Relaxed structures: Fd-3m YPt2(100) on Pmc21 AlInN2(010) [wurtzite (10-10)]

3 cells of YPt2(100) on 5 of AlInN2(010), with [011] along [001]; the film is strained by +1.5% and −0.5% in the plane and −0.4% along its normal. The learned potential PET-MAD placed the film on the substrate, for up to three pairs of terminations. DFT then relaxed up to 6 Å on each side of the interface, with the rest of the substrate held and the rest of the film rigid, and the same atoms of each slab alone.

The interface (40 Al, 40 In, 80 N, 42 Pt and 21 Y atoms), relaxed in r2SCAN+rVV10:
223
Lattice="0 5.3682 0 -16.4402 0 0 0 0 48" pbc="T T F"
N -13.153 3.134 6.583
N -9.864 3.134 6.583
N -6.577 3.134 6.583
N -3.288 3.134 6.583
N 0 3.134 6.583
In -13.154 5.17 6.742
In -9.866 5.17 6.742
In -6.578 5.17 6.742
In -3.29 5.17 6.742
In -0.002 5.17 6.742
Al -14.796 2.661 7.366
Al -11.508 2.661 7.366
Al -8.22 2.661 7.366
Al -4.932 2.661 7.366
Al -1.644 2.661 7.366
N -14.798 0.783 7.606
N -11.51 0.783 7.606
N -8.222 0.783 7.606
N -4.934 0.783 7.606
N -1.646 0.783 7.606
N -14.797 3.475 9.131
N -11.509 3.475 9.131
N -8.221 3.475 9.131
N -4.933 3.475 9.131
N -1.645 3.475 9.131
Al -14.796 5.346 9.346
Al -11.508 5.346 9.346
Al -8.22 5.346 9.346
Al -4.932 5.346 9.346
Al -1.644 5.346 9.346
N -13.153 0.509 10.162
N -9.865 0.509 10.162
N -6.577 0.509 10.162
N -3.289 0.509 10.162
N -0.001 0.509 10.162
In -13.153 2.694 10.226
In -9.865 2.694 10.226
In -6.577 2.694 10.226
In -3.289 2.694 10.226
In -0.001 2.694 10.226
N -13.152 3.183 12.336
N -9.864 3.183 12.336
N -6.576 3.183 12.336
N -3.288 3.183 12.336
N 0 3.183 12.336
In -13.152 5.364 12.256
In -9.864 5.364 12.256
In -6.576 5.364 12.256
In -3.288 5.364 12.256
In 0 5.364 12.256
Al -14.796 2.673 13.2
Al -11.508 2.673 13.2
Al -8.22 2.673 13.2
Al -4.932 2.673 13.2
Al -1.644 2.673 13.2
N -14.796 0.796 13.352
N -11.508 0.796 13.352
N -8.22 0.796 13.352
N -4.932 0.796 13.352
N -1.644 0.796 13.352
N -14.796 3.481 14.896
N -11.508 3.481 14.896
N -8.22 3.481 14.896
N -4.932 3.481 14.896
N -1.644 3.481 14.896
Al -14.796 5.357 15.048
Al -11.508 5.357 15.048
Al -8.22 5.357 15.048
Al -4.932 5.357 15.048
Al -1.644 5.357 15.048
N -13.152 0.499 15.912
N -9.864 0.499 15.912
N -6.576 0.499 15.912
N -3.288 0.499 15.912
N 0 0.499 15.912
In -13.152 2.68 15.991
In -9.864 2.68 15.991
In -6.576 2.68 15.991
In -3.288 2.68 15.991
In 0 2.68 15.991
In -13.152 5.364 18.019
In -9.864 5.364 18.019
In -6.576 5.364 18.019
In -3.288 5.364 18.019
In 0 5.364 18.019
N -13.152 3.183 18.098
N -9.864 3.183 18.098
N -6.576 3.183 18.098
N -3.288 3.183 18.098
N 0 3.183 18.098
Al -14.796 2.673 18.962
Al -11.508 2.673 18.962
Al -8.22 2.673 18.962
Al -4.932 2.673 18.962
Al -1.644 2.673 18.962
N -14.796 0.796 19.114
N -11.508 0.796 19.114
N -8.22 0.796 19.114
N -4.932 0.796 19.114
N -1.644 0.796 19.114
N -14.796 3.481 20.658
N -11.508 3.481 20.658
N -8.22 3.481 20.658
N -4.932 3.481 20.658
N -1.644 3.481 20.658
Al -14.796 5.357 20.81
Al -11.508 5.357 20.81
Al -8.22 5.357 20.81
Al -4.932 5.357 20.81
Al -1.644 5.357 20.81
N -13.152 0.499 21.674
N -9.864 0.499 21.674
N -6.576 0.499 21.674
N -3.288 0.499 21.674
N 0 0.499 21.674
In -13.152 2.68 21.753
In -9.864 2.68 21.753
In -6.576 2.68 21.753
In -3.288 2.68 21.753
In 0 2.68 21.753
In -9.888 5.349 23.745
In -16.414 5.35 23.747
In -13.153 5.367 23.818
In -6.54 5.352 23.762
In -3.32 5.352 23.762
N -16.436 3.18 23.864
N -13.151 3.176 23.88
N -9.866 3.18 23.863
N -6.578 3.178 23.862
N -3.283 3.178 23.862
Al -8.228 2.661 24.732
Al -4.93 2.666 24.723
Al -1.633 2.661 24.733
N -8.216 0.785 24.772
N -1.646 0.786 24.773
Al -14.803 2.666 24.757
Al -11.499 2.666 24.756
N -14.823 0.786 24.896
N -11.48 0.786 24.891
N -4.93 0.791 24.907
N -4.93 3.487 26.402
Al -8.235 5.331 26.405
Al -1.627 5.332 26.407
N -8.237 3.446 26.456
N -1.625 3.447 26.458
N -14.82 3.477 26.458
N -11.48 3.476 26.458
Al -14.882 5.365 26.609
Al -11.417 5.365 26.6
Al -4.929 5.358 26.629
N -13.149 0.517 27.373
N -9.729 0.477 27.504
N -6.633 0.476 27.451
N -3.228 0.476 27.454
N -0.133 0.477 27.508
In -6.537 2.715 27.569
In -3.325 2.714 27.572
In -13.151 2.758 27.614
In -16.39 2.713 27.72
In -9.909 2.713 27.722
Y -8.024 0.23 29.151
Y -1.829 0.224 29.154
Y -13.101 0.195 29.476
Pt -11.686 2.937 30.143
Pt -14.578 2.962 30.143
Pt -6.227 3.022 30.214
Pt -3.599 3.018 30.22
Pt -9.098 2.962 30.321
Pt -0.729 2.962 30.323
Y -4.921 0.3 30.988
Y -15.866 0.286 31.337
Y -10.377 0.289 31.366
Pt -7.59 1.506 31.995
Pt -2.233 1.492 31.988
Pt -13.141 1.592 32.067
Pt -13.12 4.242 32.141
Pt -7.627 4.189 32.204
Pt -2.197 4.176 32.215
Y -15.869 2.975 33.141
Y -10.394 2.98 33.147
Y -4.909 2.975 33.114
Pt -14.487 0.285 34.024
Pt -11.764 0.297 34.018
Pt -9.001 0.318 34.01
Pt -6.27 0.302 34.008
Pt -3.532 0.305 34.022
Pt -0.803 0.318 33.995
Y -13.132 2.972 34.95
Y -7.652 2.972 34.95
Y -2.172 2.972 34.95
Pt -15.87 1.629 35.915
Pt -10.39 1.629 35.915
Pt -4.91 1.629 35.915
Pt -15.871 4.314 35.913
Pt -10.391 4.314 35.913
Pt -4.911 4.314 35.913
Y -13.121 0.287 36.858
Y -7.641 0.287 36.858
Y -2.161 0.287 36.858
Pt -14.495 2.974 37.779
Pt -11.741 2.974 37.795
Pt -9.015 2.974 37.779
Pt -6.261 2.974 37.795
Pt -3.535 2.974 37.779
Pt -0.781 2.974 37.795
Y -15.86 0.286 38.783
Y -10.38 0.286 38.783
Y -4.9 0.286 38.783
Pt -13.129 1.613 39.614
Pt -7.649 1.613 39.614
Pt -2.169 1.613 39.614
Pt -13.13 4.32 39.626
Pt -7.65 4.32 39.626
Pt -2.17 4.32 39.626
Y -15.85 2.976 40.87
Y -10.37 2.976 40.87
Y -4.89 2.976 40.87
Pt -14.58 0.289 41.415
Pt -11.662 0.288 41.401
Pt -9.1 0.289 41.415
Pt -6.181 0.288 41.401
Pt -3.62 0.289 41.415
Pt -0.701 0.288 41.401

The strained slab of Fd-3m YPt2(100) alone (42 Pt and 21 Y atoms), relaxed in r2SCAN+rVV10:
63
Lattice="0 5.3682 0 -16.4402 0 0 0 0 25.6" pbc="T T F"
Y -2.17 0.614 6.818
Y -13.12 5.332 6.827
Y -7.653 5.34 6.824
Pt -3.626 2.881 7.645
Pt -0.715 2.881 7.642
Pt -11.673 3.023 7.641
Pt -9.105 3.032 7.641
Pt -6.194 3.049 7.645
Pt -14.587 3.051 7.649
Y -15.869 0.282 8.661
Y -10.386 0.26 8.679
Y -4.908 0.282 8.662
Pt -13.125 1.425 9.285
Pt -7.653 1.429 9.287
Pt -2.167 4.506 9.282
Pt -2.168 1.819 9.642
Pt -13.124 4.11 9.642
Pt -7.648 4.114 9.64
Y -15.868 2.966 10.517
Y -10.388 2.95 10.523
Y -4.91 2.966 10.518
Pt -3.526 0.245 11.393
Pt -0.809 0.246 11.393
Pt -14.487 0.316 11.39
Pt -11.771 0.309 11.398
Pt -9.005 0.308 11.398
Pt -6.288 0.319 11.391
Y -13.129 2.964 12.336
Y -7.649 2.964 12.336
Y -2.169 2.964 12.336
Pt -15.867 1.622 13.301
Pt -10.387 1.622 13.301
Pt -4.907 1.622 13.301
Pt -15.868 4.306 13.299
Pt -10.388 4.306 13.299
Pt -4.907 4.306 13.299
Y -13.118 0.279 14.243
Y -7.638 0.279 14.243
Y -2.158 0.279 14.243
Pt -14.492 2.966 15.164
Pt -11.738 2.966 15.181
Pt -9.012 2.966 15.164
Pt -6.258 2.966 15.181
Pt -3.532 2.966 15.164
Pt -0.778 2.966 15.181
Y -15.857 0.279 16.169
Y -10.377 0.279 16.169
Y -4.897 0.279 16.169
Pt -13.126 1.606 17
Pt -7.646 1.606 17
Pt -2.166 1.606 17
Pt -13.127 4.313 17.012
Pt -7.646 4.313 17.012
Pt -2.166 4.313 17.012
Y -15.847 2.969 18.256
Y -10.367 2.969 18.256
Y -4.887 2.969 18.256
Pt -14.577 0.281 18.8
Pt -11.658 0.28 18.786
Pt -9.097 0.281 18.8
Pt -6.178 0.28 18.786
Pt -3.616 0.281 18.8
Pt -0.698 0.28 18.786

The interface (40 Al, 40 In, 80 N, 42 Pt and 21 Y atoms), relaxed in r2SCAN+rVV10:
223
Lattice="0 5.3682 0 -16.4402 0 0 0 0 48" pbc="T T F"
N -13.153 3.134 6.62
N -9.864 3.134 6.62
N -6.577 3.134 6.62
N -3.288 3.134 6.62
N 0 3.134 6.62
In -13.154 5.17 6.778
In -9.866 5.17 6.778
In -6.578 5.17 6.778
In -3.29 5.17 6.778
In -0.002 5.17 6.778
Al -14.796 2.661 7.403
Al -11.508 2.661 7.403
Al -8.22 2.661 7.403
Al -4.932 2.661 7.403
Al -1.644 2.661 7.403
N -14.798 0.783 7.642
N -11.51 0.783 7.642
N -8.222 0.783 7.642
N -4.934 0.783 7.642
N -1.646 0.783 7.642
N -14.797 3.475 9.167
N -11.509 3.475 9.167
N -8.221 3.475 9.167
N -4.933 3.475 9.167
N -1.645 3.475 9.167
Al -14.796 5.346 9.383
Al -11.508 5.346 9.383
Al -8.22 5.346 9.383
Al -4.932 5.346 9.383
Al -1.644 5.346 9.383
N -13.153 0.509 10.198
N -9.865 0.509 10.198
N -6.577 0.509 10.198
N -3.289 0.509 10.198
N -0.001 0.509 10.198
In -13.153 2.694 10.262
In -9.865 2.694 10.262
In -6.577 2.694 10.262
In -3.289 2.694 10.262
In -0.001 2.694 10.262
In -13.152 5.364 12.293
In -9.864 5.364 12.293
In -6.576 5.364 12.293
In -3.288 5.364 12.293
In 0 5.364 12.293
N -13.152 3.183 12.372
N -9.864 3.183 12.372
N -6.576 3.183 12.372
N -3.288 3.183 12.372
N 0 3.183 12.372
Al -14.796 2.673 13.236
Al -11.508 2.673 13.236
Al -8.22 2.673 13.236
Al -4.932 2.673 13.236
Al -1.644 2.673 13.236
N -14.796 0.796 13.388
N -11.508 0.796 13.388
N -8.22 0.796 13.388
N -4.932 0.796 13.388
N -1.644 0.796 13.388
N -14.796 3.481 14.932
N -11.508 3.481 14.932
N -8.22 3.481 14.932
N -4.932 3.481 14.932
N -1.644 3.481 14.932
Al -14.796 5.357 15.084
Al -11.508 5.357 15.084
Al -8.22 5.357 15.084
Al -4.932 5.357 15.084
Al -1.644 5.357 15.084
N -13.152 0.499 15.948
N -9.864 0.499 15.948
N -6.576 0.499 15.948
N -3.288 0.499 15.948
N 0 0.499 15.948
In -13.152 2.68 16.027
In -9.864 2.68 16.027
In -6.576 2.68 16.027
In -3.288 2.68 16.027
In 0 2.68 16.027
N -13.152 3.183 18.134
N -9.864 3.183 18.134
N -6.576 3.183 18.134
N -3.288 3.183 18.134
N 0 3.183 18.134
In -13.152 5.364 18.055
In -9.864 5.364 18.055
In -6.576 5.364 18.055
In -3.288 5.364 18.055
In 0 5.364 18.055
Al -14.796 2.673 18.998
Al -11.508 2.673 18.998
Al -8.22 2.673 18.998
Al -4.932 2.673 18.998
Al -1.644 2.673 18.998
N -14.796 0.796 19.15
N -11.508 0.796 19.15
N -8.22 0.796 19.15
N -4.932 0.796 19.15
N -1.644 0.796 19.15
N -14.796 3.481 20.694
N -11.508 3.481 20.694
N -8.22 3.481 20.694
N -4.932 3.481 20.694
N -1.644 3.481 20.694
Al -14.796 5.357 20.846
Al -11.508 5.357 20.846
Al -8.22 5.357 20.846
Al -4.932 5.357 20.846
Al -1.644 5.357 20.846
N -13.152 0.499 21.71
N -9.864 0.499 21.71
N -6.576 0.499 21.71
N -3.288 0.499 21.71
N 0 0.499 21.71
In -13.152 2.68 21.79
In -9.864 2.68 21.79
In -6.576 2.68 21.79
In -3.288 2.68 21.79
In 0 2.68 21.79
In -16.428 5.359 23.804
In -13.157 5.351 23.8
In -9.86 5.351 23.8
In -6.588 5.359 23.804
In -3.288 5.356 23.801
N -16.435 3.183 23.897
N -13.142 3.177 23.899
N -9.874 3.177 23.9
N -6.582 3.183 23.897
N -3.288 3.181 23.91
Al -14.792 2.673 24.762
Al -11.508 2.658 24.782
Al -8.224 2.673 24.763
Al -4.939 2.669 24.782
Al -1.637 2.669 24.783
N -14.781 0.797 24.9
N -11.508 0.777 24.892
N -8.236 0.797 24.901
N -4.941 0.789 24.866
N -1.636 0.789 24.866
N -14.782 3.49 26.45
N -11.508 3.44 26.502
N -8.234 3.489 26.451
N -4.949 3.471 26.493
N -1.628 3.471 26.494
Al -11.509 5.308 26.537
Al -14.82 0.016 26.59
Al -8.197 0.015 26.591
Al -4.944 5.361 26.55
Al -1.634 5.361 26.551
N -3.289 0.577 27.344
N -13.08 0.519 27.532
N -9.938 0.519 27.533
N -6.552 0.544 27.464
N -0.026 0.544 27.464
In -13.181 2.706 27.681
In -9.837 2.705 27.68
In -3.289 2.673 27.677
In -16.406 2.785 27.704
In -6.609 2.784 27.706
Pt -14.157 4.836 29.104
Pt -8.867 4.836 29.104
Pt -3.289 4.903 29.12
Y -11.514 0.483 29.485
Y -6.054 0.272 29.628
Y -0.53 0.277 29.629
Pt -15.636 3.043 30.411
Pt -7.391 3.043 30.412
Pt -12.927 2.958 30.54
Pt -10.094 2.955 30.541
Pt -4.601 2.992 30.541
Pt -1.987 2.998 30.554
Y -14.215 0.479 31.598
Y -8.814 0.476 31.6
Y -3.295 0.509 31.637
Pt -6.092 1.58 32.33
Pt -0.495 1.581 32.333
Pt -11.513 1.623 32.38
Pt -6.062 4.234 32.538
Pt -0.514 4.236 32.54
Pt -11.512 4.273 32.504
Y -3.283 3.119 33.438
Y -14.25 3.094 33.458
Y -8.762 3.092 33.459
Pt -15.618 0.382 34.343
Pt -12.878 0.382 34.341
Pt -10.138 0.382 34.343
Pt -7.398 0.382 34.341
Pt -4.657 0.382 34.343
Pt -1.918 0.382 34.341
Y -11.508 3.064 35.28
Y -6.028 3.064 35.28
Y -0.548 3.064 35.28
Pt -14.246 1.722 36.245
Pt -8.766 1.722 36.245
Pt -3.286 1.722 36.245
Pt -14.247 4.406 36.242
Pt -8.767 4.406 36.242
Pt -3.287 4.406 36.242
Y -11.631 0.379 37.18
Y -6.15 0.379 37.18
Y -0.67 0.379 37.18
Pt -15.74 3.063 38.049
Pt -10.26 3.063 38.049
Pt -4.779 3.063 38.049
Pt -12.982 3.064 38.244
Pt -7.501 3.064 38.244
Pt -2.021 3.064 38.244
Y -14.432 0.377 38.934
Y -8.952 0.377 38.934
Y -3.471 0.377 38.934
Pt -11.447 1.671 40.024
Pt -5.967 1.671 40.024
Pt -0.486 1.671 40.024
Pt -11.443 4.447 40.031
Pt -5.963 4.447 40.031
Pt -0.483 4.447 40.031
Y -14.369 3.063 40.921
Y -8.889 3.063 40.921
Y -3.409 3.063 40.921
Pt -13.421 0.378 41.388
Pt -7.941 0.378 41.388
Pt -2.461 0.378 41.388

The strained slab of Fd-3m YPt2(100) alone (42 Pt and 21 Y atoms), relaxed in r2SCAN+rVV10:
63
Lattice="0 5.3682 0 -16.4402 0 0 0 0 25.6" pbc="T T F"
Pt -14.259 4.891 6.7
Pt -8.779 4.891 6.7
Pt -3.299 4.891 6.7
Y -11.522 0.465 7.205
Y -6.042 0.457 7.21
Y -0.562 0.462 7.207
Pt -15.566 2.98 8.077
Pt -12.949 2.978 8.076
Pt -10.087 2.977 8.074
Pt -7.47 2.98 8.079
Pt -4.606 2.976 8.075
Pt -1.989 2.978 8.076
Y -14.263 0.512 9.143
Y -8.785 0.51 9.143
Y -3.302 0.508 9.144
Pt -11.519 4.423 9.88
Pt -6.038 4.405 9.895
Pt -0.561 4.411 9.89
Pt -6.04 1.746 9.987
Pt -11.519 1.763 9.998
Pt -0.559 1.752 9.99
Y -14.251 3.124 10.983
Y -8.773 3.123 10.983
Y -3.292 3.122 10.984
Pt -15.625 0.349 11.868
Pt -12.886 0.349 11.866
Pt -10.145 0.349 11.868
Pt -7.405 0.349 11.866
Pt -4.665 0.349 11.868
Pt -1.925 0.349 11.866
Y -11.516 3.031 12.805
Y -6.036 3.031 12.805
Y -0.556 3.031 12.805
Pt -14.254 1.689 13.77
Pt -8.774 1.689 13.77
Pt -3.294 1.689 13.77
Pt -14.255 4.373 13.767
Pt -8.775 4.373 13.767
Pt -3.295 4.373 13.767
Y -11.638 0.346 14.705
Y -6.158 0.346 14.705
Y -0.678 0.346 14.705
Pt -15.747 3.03 15.573
Pt -10.267 3.03 15.573
Pt -4.787 3.03 15.573
Pt -12.989 3.031 15.768
Pt -7.509 3.031 15.768
Pt -2.029 3.031 15.768
Y -14.439 0.344 16.459
Y -8.959 0.344 16.459
Y -3.479 0.344 16.459
Pt -11.454 1.638 17.549
Pt -5.974 1.638 17.549
Pt -0.494 1.638 17.549
Pt -11.451 4.414 17.556
Pt -5.971 4.414 17.556
Pt -0.491 4.414 17.556
Y -14.377 3.03 18.445
Y -8.897 3.03 18.445
Y -3.417 3.03 18.445
Pt -13.429 0.345 18.912
Pt -7.949 0.345 18.912
Pt -2.469 0.345 18.912

The interface (40 Al, 40 In, 80 N, 42 Pt and 21 Y atoms), relaxed in r2SCAN+rVV10:
223
Lattice="0 5.3682 0 -16.4402 0 0 0 0 50.4" pbc="T T F"
N -13.153 3.134 7.525
N -9.864 3.134 7.525
N -6.577 3.134 7.525
N -3.288 3.134 7.525
N 0 3.134 7.525
In -13.154 5.17 7.683
In -9.866 5.17 7.683
In -6.578 5.17 7.683
In -3.29 5.17 7.683
In -0.002 5.17 7.683
Al -14.796 2.661 8.308
Al -11.508 2.661 8.308
Al -8.22 2.661 8.308
Al -4.932 2.661 8.308
Al -1.644 2.661 8.308
N -14.798 0.783 8.547
N -11.51 0.783 8.547
N -8.222 0.783 8.547
N -4.934 0.783 8.547
N -1.646 0.783 8.547
N -14.797 3.475 10.073
N -11.509 3.475 10.073
N -8.221 3.475 10.073
N -4.933 3.475 10.073
N -1.645 3.475 10.073
Al -14.796 5.346 10.288
Al -11.508 5.346 10.288
Al -8.22 5.346 10.288
Al -4.932 5.346 10.288
Al -1.644 5.346 10.288
N -13.153 0.509 11.103
N -9.865 0.509 11.103
N -6.577 0.509 11.103
N -3.289 0.509 11.103
N -0.001 0.509 11.103
In -13.153 2.694 11.167
In -9.865 2.694 11.167
In -6.577 2.694 11.167
In -3.289 2.694 11.167
In -0.001 2.694 11.167
In -13.152 5.364 13.198
In -9.864 5.364 13.198
In -6.576 5.364 13.198
In -3.288 5.364 13.198
In 0 5.364 13.198
N -13.152 3.183 13.277
N -9.864 3.183 13.277
N -6.576 3.183 13.277
N -3.288 3.183 13.277
N 0 3.183 13.277
Al -14.796 2.673 14.141
Al -11.508 2.673 14.141
Al -8.22 2.673 14.141
Al -4.932 2.673 14.141
Al -1.644 2.673 14.141
N -14.796 0.796 14.293
N -11.508 0.796 14.293
N -8.22 0.796 14.293
N -4.932 0.796 14.293
N -1.644 0.796 14.293
N -14.796 3.481 15.837
N -11.508 3.481 15.837
N -8.22 3.481 15.837
N -4.932 3.481 15.837
N -1.644 3.481 15.837
Al -14.796 5.357 15.99
Al -11.508 5.357 15.99
Al -8.22 5.357 15.99
Al -4.932 5.357 15.99
Al -1.644 5.357 15.99
N -13.152 0.499 16.853
N -9.864 0.499 16.853
N -6.576 0.499 16.853
N -3.288 0.499 16.853
N 0 0.499 16.853
In -13.152 2.68 16.933
In -9.864 2.68 16.933
In -6.576 2.68 16.933
In -3.288 2.68 16.933
In 0 2.68 16.933
N -13.152 3.183 19.04
N -9.864 3.183 19.04
N -6.576 3.183 19.04
N -3.288 3.183 19.04
N 0 3.183 19.04
In -13.152 5.364 18.96
In -9.864 5.364 18.96
In -6.576 5.364 18.96
In -3.288 5.364 18.96
In 0 5.364 18.96
Al -14.796 2.673 19.903
Al -11.508 2.673 19.903
Al -8.22 2.673 19.903
Al -4.932 2.673 19.903
Al -1.644 2.673 19.903
N -14.796 0.796 20.056
N -11.508 0.796 20.056
N -8.22 0.796 20.056
N -4.932 0.796 20.056
N -1.644 0.796 20.056
N -14.796 3.481 21.599
N -11.508 3.481 21.599
N -8.22 3.481 21.599
N -4.932 3.481 21.599
N -1.644 3.481 21.599
Al -14.796 5.357 21.752
Al -11.508 5.357 21.752
Al -8.22 5.357 21.752
Al -4.932 5.357 21.752
Al -1.644 5.357 21.752
N -13.152 0.499 22.615
N -9.864 0.499 22.615
N -6.576 0.499 22.615
N -3.288 0.499 22.615
N 0 0.499 22.615
In -13.152 2.68 22.695
In -9.864 2.68 22.695
In -6.576 2.68 22.695
In -3.288 2.68 22.695
In 0 2.68 22.695
In -13.115 5.361 24.71
In -6.61 5.361 24.71
In -3.248 5.365 24.723
In -0.037 5.365 24.723
In -9.863 0.008 24.766
N -13.13 3.186 24.78
N -9.863 3.187 24.806
N -6.595 3.185 24.78
N -3.268 3.185 24.795
N -0.017 3.185 24.795
Al -14.789 2.673 25.604
Al -4.936 2.673 25.604
N -14.792 0.802 25.725
N -4.934 0.802 25.725
Al -11.504 2.675 25.669
Al -8.222 2.675 25.67
Al -1.642 2.671 25.696
N -11.515 0.8 25.883
N -8.211 0.8 25.883
N -1.643 0.792 25.904
N -14.772 3.485 27.27
N -4.952 3.485 27.27
N -11.514 3.505 27.357
N -8.211 3.505 27.358
N -1.642 3.488 27.411
Al -14.793 5.351 27.384
Al -4.932 5.351 27.384
Al -11.559 0.011 27.615
Al -8.166 0.01 27.616
Al -1.642 0.007 27.663
In -16.381 2.71 28.448
In -13.144 2.686 28.442
In -6.581 2.685 28.441
In -3.343 2.71 28.447
N -16.336 0.483 28.451
N -13.272 0.479 28.47
N -9.863 0.491 28.507
N -6.452 0.479 28.471
N -3.389 0.483 28.451
In -9.863 2.78 28.514
Y -14.902 0.397 30.245
Y -4.821 0.398 30.246
Y -9.864 0.384 30.699
Pt -14.032 3.104 30.912
Pt -11.237 3.104 30.855
Pt -8.494 3.105 30.856
Pt -5.699 3.105 30.914
Pt -3.051 3.195 31.021
Pt -0.24 3.195 31.022
Pt -12.601 1.807 32.78
Pt -7.131 1.806 32.78
Pt -12.607 4.457 32.76
Pt -7.125 4.456 32.762
Pt -1.646 4.503 32.834
Pt -1.646 1.848 32.855
Y -9.866 3.104 33.422
Y -15.353 3.128 33.523
Y -4.378 3.128 33.524
Pt -13.937 0.448 34.649
Pt -11.252 0.442 34.625
Pt -8.477 0.442 34.628
Pt -5.792 0.448 34.647
Pt -2.987 0.462 34.68
Pt -0.303 0.463 34.678
Y -12.577 3.137 35.507
Y -7.153 3.136 35.507
Y -1.645 3.146 35.519
Pt -15.346 1.795 36.495
Pt -9.866 1.795 36.495
Pt -4.386 1.795 36.495
Pt -15.347 4.479 36.492
Pt -9.866 4.479 36.492
Pt -4.386 4.479 36.492
Y -12.606 0.455 37.457
Y -7.126 0.455 37.457
Y -1.646 0.455 37.457
Pt -13.972 3.141 38.379
Pt -11.239 3.141 38.381
Pt -8.492 3.141 38.379
Pt -5.759 3.141 38.381
Pt -3.012 3.141 38.379
Pt -0.279 3.141 38.381
Y -15.346 0.452 39.28
Y -9.866 0.452 39.28
Y -4.386 0.452 39.28
Pt -12.605 1.78 40.281
Pt -7.125 1.78 40.281
Pt -1.645 1.78 40.281
Pt -12.608 4.469 40.305
Pt -7.128 4.469 40.305
Pt -1.648 4.469 40.305
Y -15.343 3.138 41.092
Y -9.863 3.138 41.092
Y -4.383 3.138 41.092
Pt -14.065 0.456 42.138
Pt -11.151 0.455 42.139
Pt -8.585 0.456 42.138
Pt -5.671 0.455 42.139
Pt -3.105 0.456 42.138
Pt -0.191 0.455 42.139
Y -12.606 3.119 42.888
Y -7.126 3.119 42.888
Y -1.646 3.119 42.888

The strained slab of Fd-3m YPt2(100) alone (42 Pt and 21 Y atoms), relaxed in r2SCAN+rVV10:
63
Lattice="0 5.3682 0 -16.4402 0 0 0 0 25.6" pbc="T T F"
Pt -14.037 3.12 6.843
Pt -8.557 3.117 6.844
Pt -3.077 3.117 6.844
Pt -11.159 3.112 6.866
Pt -5.679 3.116 6.865
Pt -0.199 3.114 6.866
Y -15.338 0.434 7.45
Y -9.86 0.433 7.45
Y -4.382 0.434 7.449
Pt -12.621 1.778 8.622
Pt -7.136 1.788 8.63
Pt -1.658 1.786 8.629
Pt -12.611 4.428 8.643
Pt -7.135 4.439 8.635
Pt -1.654 4.437 8.636
Y -15.298 3.116 9.486
Y -9.817 3.117 9.487
Y -4.337 3.117 9.486
Pt -11.062 0.436 10.323
Pt -5.582 0.433 10.323
Pt -0.102 0.434 10.323
Pt -13.78 0.431 10.606
Pt -8.3 0.432 10.606
Pt -2.82 0.431 10.606
Y -12.55 3.114 11.424
Y -7.069 3.116 11.423
Y -1.589 3.115 11.424
Pt -15.347 1.773 12.354
Pt -9.867 1.773 12.354
Pt -4.387 1.773 12.354
Pt -15.348 4.457 12.352
Pt -9.868 4.457 12.352
Pt -4.388 4.457 12.352
Y -12.607 0.433 13.317
Y -7.127 0.433 13.317
Y -1.647 0.433 13.317
Pt -13.973 3.119 14.239
Pt -11.241 3.12 14.241
Pt -8.493 3.119 14.239
Pt -5.761 3.12 14.241
Pt -3.013 3.119 14.239
Pt -0.281 3.12 14.241
Y -15.348 0.43 15.139
Y -9.867 0.43 15.139
Y -4.387 0.43 15.139
Pt -12.607 1.758 16.141
Pt -7.127 1.758 16.141
Pt -1.647 1.758 16.141
Pt -12.61 4.447 16.165
Pt -7.13 4.447 16.165
Pt -1.65 4.447 16.165
Y -15.344 3.116 16.952
Y -9.864 3.116 16.952
Y -4.384 3.116 16.952
Pt -14.066 0.434 17.998
Pt -11.152 0.433 17.998
Pt -8.586 0.434 17.998
Pt -5.672 0.433 17.998
Pt -3.106 0.434 17.998
Pt -0.192 0.433 17.998
Y -12.607 3.097 18.747
Y -7.127 3.097 18.747
Y -1.647 3.097 18.747
